Relaxed surfaces of GaRu3 (C2/m)

Miller indices refer to the conventional cell with roughly a = 9.8 Å, b = 2.7 Å, c = 9.5 Å, beta = 123.7°. A slab's termination, or an adsorbate's site, needn't be the most stable one. Unless it was free, the lattice is the bulk crystal's, which may come from another functional.

A (001) slab (2 Ga and 6 Ru atoms), relaxed in RPBE:
8
Lattice="2.7981 0 0 -1.399 5.0888 0 0 0 21.9625" pbc="T T F"
Ga 0 1.372 7.34
Ru 0 4.855 8.835
Ru 1.399 2.62 9.134
Ru 0 0.987 10.749
Ru 0 3.703 11.213
Ru 1.399 2.07 12.828
Ru 1.399 4.924 13.128
Ga 0 3.319 14.622

A (001) slab with CO added as an adsorbate (1 C, 4 Ga, 1 O and 12 Ru atoms), relaxed in RPBE with the first 10 atoms held:
18
Lattice="1.399 5.0888 0 -5.5961 0 0 0 0 21.9625" pbc="T T F"
Ga -2.798 1.372 6.09
Ga 0 1.372 6.09
Ru -2.798 4.855 7.585
Ru 0 4.855 7.585
Ru -4.197 2.62 7.884
Ru -1.399 2.62 7.884
Ru -2.798 0.987 9.499
Ru 0 0.987 9.499
Ru -2.798 3.703 9.963
Ru 0 3.703 9.963
Ru -1.389 2.064 11.524
Ru -4.214 2.11 11.609
Ru -1.413 4.925 11.857
Ru -4.173 4.936 12.119
Ga -2.734 3.121 13.398
Ga -0.099 3.295 13.376
C -5.481 0.41 13.907
O 0.158 0.721 15.042

A (001) slab with CO added as an adsorbate (1 C, 4 Ga, 1 O and 12 Ru atoms), relaxed in RPBE with the first 10 atoms held:
18
Lattice="1.399 5.0888 0 -5.5961 0 0 0 0 21.9625" pbc="T T F"
Ga -2.798 1.372 6.09
Ga 0 1.372 6.09
Ru -2.798 4.855 7.585
Ru 0 4.855 7.585
Ru -4.197 2.62 7.884
Ru -1.399 2.62 7.884
Ru -2.798 0.987 9.499
Ru 0 0.987 9.499
Ru -2.798 3.703 9.963
Ru 0 3.703 9.963
Ru -4.173 2.108 11.571
Ru -1.452 2.115 11.594
Ru -4.19 4.926 11.847
Ru -1.406 4.914 11.982
C -2.606 1.455 13.163
Ga 0.04 3.351 13.361
Ga -2.895 3.891 13.813
O -2.676 1.799 14.376

A (001) slab with CO added as an adsorbate (1 C, 4 Ga, 1 O and 12 Ru atoms), relaxed in RPBE with the first 10 atoms held:
18
Lattice="1.399 5.0888 0 -5.5961 0 0 0 0 21.9625" pbc="T T F"
Ga -2.798 1.372 6.09
Ga 0 1.372 6.09
Ru -2.798 4.855 7.585
Ru 0 4.855 7.585
Ru -4.197 2.62 7.884
Ru -1.399 2.62 7.884
Ru -2.798 0.987 9.499
Ru 0 0.987 9.499
Ru -2.798 3.703 9.963
Ru 0 3.703 9.963
Ru -4.186 2.114 11.552
Ru -1.44 2.108 11.696
Ru -4.189 4.96 11.821
Ru -1.359 4.926 11.976
C -2.114 1.08 13.417
Ga 0.102 3.29 13.386
Ga -2.88 3.589 13.486
O -2.094 1.231 14.619
